Relaxed structures: R-3m Th3N4(0001) on P63mc ZnO(0001)A

3 cells of Th3N4(0001) on 4 of ZnO(0001)A, with [1-100] along [11-20]; the film is strained by −3.6% and −3.6% in the plane and +3.6% along its normal. The learned potential PET-MAD placed the film on the substrate, for up to three pairs of terminations. DFT then relaxed up to 6 Å on each side of the interface, with the rest of the substrate held and the rest of the film rigid, and the same atoms of each slab alone.

The interface (24 N, 36 O, 18 Th and 36 Zn atoms), relaxed in r2SCAN+rVV10:
114
Lattice="6.4641 0 0 -3.232 5.5981 0 0 0 56" pbc="T T F"
Zn -1.612 2.805 7.296
O 4.848 1.049 8.129
O -0.094 3.686 8.13
O 3.323 3.683 8.133
O 1.618 0.936 8.212
Zn 1.617 4.669 8.534
Zn 0.112 1.801 8.905
Zn 3.119 1.805 8.903
Zn -1.618 4.797 8.908
O 1.617 4.664 10.608
O -0.005 1.868 10.849
O 3.227 1.868 10.85
O -1.617 4.663 10.851
Zn 1.614 0.933 11.442
Zn 4.846 0.889 11.398
Zn 0.038 3.752 11.4
Zn 3.193 3.752 11.4
O 1.616 0.933 13.385
O 4.848 0.933 13.385
O 0 3.732 13.385
O 3.232 3.732 13.385
Zn 0 1.866 14.01
Zn 3.232 1.866 14.01
Zn -1.616 4.665 14.01
Zn 1.616 4.665 14.01
O 0 1.866 15.986
O 3.232 1.866 15.986
O -1.616 4.665 15.986
O 1.616 4.665 15.986
Zn 1.616 0.933 16.611
Zn 4.848 0.933 16.611
Zn 0 3.732 16.611
Zn 3.232 3.732 16.611
O 1.616 0.933 18.586
O 4.848 0.933 18.586
O 0 3.732 18.586
O 3.232 3.732 18.586
Zn 0 1.866 19.212
Zn 3.232 1.866 19.212
Zn -1.616 4.665 19.212
Zn 1.616 4.665 19.212
O 0 1.866 21.187
O 3.232 1.866 21.187
O -1.616 4.665 21.187
O 1.616 4.665 21.187
Zn 1.616 0.933 21.813
Zn 4.848 0.933 21.813
Zn 0 3.732 21.813
Zn 3.232 3.732 21.813
O 1.616 0.933 23.788
O 4.848 0.933 23.788
O 0 3.732 23.788
O 3.232 3.732 23.788
Zn 0 1.866 24.414
Zn 3.232 1.866 24.414
Zn -1.616 4.665 24.414
Zn 1.616 4.665 24.414
O -0.027 1.828 26.389
O 3.213 1.907 26.389
O -1.571 4.659 26.389
O 1.616 4.664 26.368
Zn 1.616 0.932 27.001
Zn 4.798 0.918 27.006
Zn 0.037 3.696 27.006
Zn 3.244 3.781 27.006
O 1.616 0.931 28.969
O 4.673 0.892 28.968
O 0.121 3.598 28.968
O 3.285 3.901 28.968
Zn -0.074 1.75 29.624
Zn 3.17 1.984 29.624
Zn -1.481 4.656 29.624
Th 1.616 4.663 30.507
N -0.473 1.033 31.471
N 2.748 2.689 31.47
N -0.661 4.669 31.471
Th 1.616 0.931 32.491
Th 4.847 2.796 32.517
N 3.652 1.154 34.272
N 0.404 2.583 34.273
N -2.441 4.654 34.273
Th 5.912 0.906 35.534
Th 2.68 2.82 35.535
Th -0.511 4.662 35.534
N 1.616 0.931 36.805
N 4.848 2.797 36.805
N 1.616 4.663 36.805
Th 3.771 0.928 38.685
Th 0.539 2.794 38.685
Th 3.771 4.66 38.685
N 5.924 0.929 39.335
N 2.692 2.795 39.335
N -0.54 4.661 39.335
N 3.769 0.926 41.2
N 0.537 2.792 41.2
N 3.769 4.658 41.2
Th 5.924 0.926 41.852
Th 2.692 2.792 41.852
Th -0.54 4.658 41.852
N 1.617 0.929 43.727
N 4.849 2.795 43.727
N 1.617 4.661 43.727
Th 3.758 0.92 44.983
Th 0.526 2.786 44.983
Th 3.758 4.652 44.983
N -0.531 0.932 46.242
N 2.701 2.798 46.242
N -0.531 4.664 46.242
Th 1.612 0.917 48.084
Th 4.844 2.783 48.084
Th 1.612 4.649 48.084
N 3.764 0.919 48.774
N 0.531 2.785 48.774
N 3.763 4.652 48.774

The strained slab of R-3m Th3N4(0001) alone (24 N and 18 Th atoms), relaxed in r2SCAN+rVV10:
42
Lattice="6.4641 0 0 -3.232 5.5981 0 0 0 30.24" pbc="T T F"
N -0.536 0.93 6.631
N 2.696 2.796 6.63
N -0.536 4.662 6.631
Th 1.619 0.93 7.271
Th -1.613 2.796 7.271
Th 1.619 4.662 7.271
N 3.775 0.93 9.153
N 0.543 2.796 9.153
N -2.689 4.662 9.153
Th -0.533 0.929 10.4
Th 2.699 2.795 10.4
Th -0.533 4.661 10.4
N 1.621 0.929 11.658
N -1.611 2.795 11.658
N 1.621 4.661 11.658
Th 3.776 0.927 13.538
Th 0.544 2.793 13.538
Th -2.688 4.659 13.538
N -0.535 0.927 14.187
N 2.697 2.793 14.187
N -0.535 4.659 14.187
N 3.774 0.925 16.052
N 0.542 2.791 16.052
N 3.774 4.657 16.052
Th 5.929 0.925 16.705
Th 2.697 2.791 16.705
Th -0.535 4.657 16.705
N 1.622 0.928 18.58
N -1.61 2.794 18.58
N 1.622 4.66 18.58
Th 3.763 0.919 19.835
Th 0.531 2.785 19.835
Th 3.763 4.651 19.835
N -0.526 0.931 21.094
N 2.706 2.797 21.094
N -0.526 4.663 21.094
Th 1.617 0.916 22.937
Th 4.849 2.782 22.937
Th 1.617 4.648 22.937
N 3.769 0.918 23.626
N 0.537 2.784 23.626
N 3.769 4.65 23.626

The interface (24 N, 36 O, 18 Th and 36 Zn atoms), relaxed in r2SCAN+rVV10:
114
Lattice="6.4641 0 0 -3.232 5.5981 0 0 0 53.76" pbc="T T F"
O 1.612 0.902 6.588
O -0.032 3.749 6.594
O 3.259 3.75 6.592
Zn -1.618 4.667 7.098
Zn 0.236 2.005 7.17
Zn 2.99 2.005 7.167
Zn 1.613 4.393 7.16
O -0.012 1.861 9.11
O 3.242 1.861 9.106
O -1.617 4.666 9.147
O 1.615 4.678 9.103
Zn 1.615 0.912 9.746
Zn 4.846 0.931 9.749
Zn -0.019 3.743 9.745
Zn 3.249 3.742 9.744
O 1.616 0.933 11.715
O 4.848 0.933 11.715
O 0 3.732 11.715
O 3.232 3.732 11.715
Zn 0 1.866 12.341
Zn 3.232 1.866 12.341
Zn -1.616 4.665 12.341
Zn 1.616 4.665 12.341
O 0 1.866 14.316
O 3.232 1.866 14.316
O -1.616 4.665 14.316
O 1.616 4.665 14.316
Zn 1.616 0.933 14.942
Zn 4.848 0.933 14.942
Zn 0 3.732 14.942
Zn 3.232 3.732 14.942
O 1.616 0.933 16.917
O 4.848 0.933 16.917
O 0 3.732 16.917
O 3.232 3.732 16.917
Zn 0 1.866 17.543
Zn 3.232 1.866 17.543
Zn -1.616 4.665 17.543
Zn 1.616 4.665 17.543
O 0 1.866 19.518
O 3.232 1.866 19.518
O -1.616 4.665 19.518
O 1.616 4.665 19.518
Zn 1.616 0.933 20.144
Zn 4.848 0.933 20.144
Zn 0 3.732 20.144
Zn 3.232 3.732 20.144
O 1.616 0.933 22.119
O 4.848 0.933 22.119
O 0 3.732 22.119
O 3.232 3.732 22.119
Zn 0 1.866 22.745
Zn 3.232 1.866 22.745
Zn -1.616 4.665 22.745
Zn 1.616 4.665 22.745
O 0 1.866 24.734
O 3.175 1.874 24.706
O -1.595 4.612 24.706
O 1.651 4.71 24.706
Zn 1.604 0.871 25.331
Zn 4.8 0.974 25.331
Zn 0.06 3.753 25.33
Zn 3.232 3.732 25.369
O 1.549 0.735 27.299
O 4.71 1.09 27.299
O 3.233 3.731 27.327
O 0.206 3.772 27.298
Zn 0 1.866 27.725
Zn 2.988 1.881 28.012
Zn -1.507 4.446 28.011
Zn 1.752 4.868 28.011
O 0.001 1.866 29.665
N 2.513 1.886 29.988
N -1.272 4.031 29.986
N 1.997 5.277 29.986
Th 0.998 0.145 30.806
Th 4.476 1.863 30.807
Th 0.991 3.591 30.806
N 0.01 1.863 32.786
N 3.242 3.729 32.765
N 0.01 5.595 32.754
Th 2.181 1.864 34.012
Th -1.078 3.745 34.013
Th 2.155 5.579 34.013
N 4.319 1.864 35.276
N 1.087 3.73 35.276
N -2.145 5.596 35.276
Th 0.01 1.861 37.156
Th 3.242 3.727 37.156
Th 0.01 5.593 37.156
N 2.163 1.862 37.806
N -1.069 3.728 37.806
N 2.163 5.594 37.806
N 0.008 1.859 39.671
N 3.24 3.725 39.671
N 0.008 5.591 39.671
Th 2.163 1.859 40.323
Th -1.069 3.725 40.323
Th 2.163 5.591 40.323
N 4.32 1.862 42.198
N 1.088 3.728 42.198
N -2.144 5.594 42.198
Th -0.003 1.854 43.454
Th 3.229 3.72 43.454
Th -0.003 5.586 43.454
N 2.172 1.865 44.713
N -1.06 3.731 44.713
N 2.172 5.598 44.713
Th 4.315 1.851 46.555
Th 1.083 3.716 46.555
Th -2.149 5.582 46.555
N 0.002 1.853 47.245
N 3.234 3.719 47.245
N 0.002 5.585 47.245
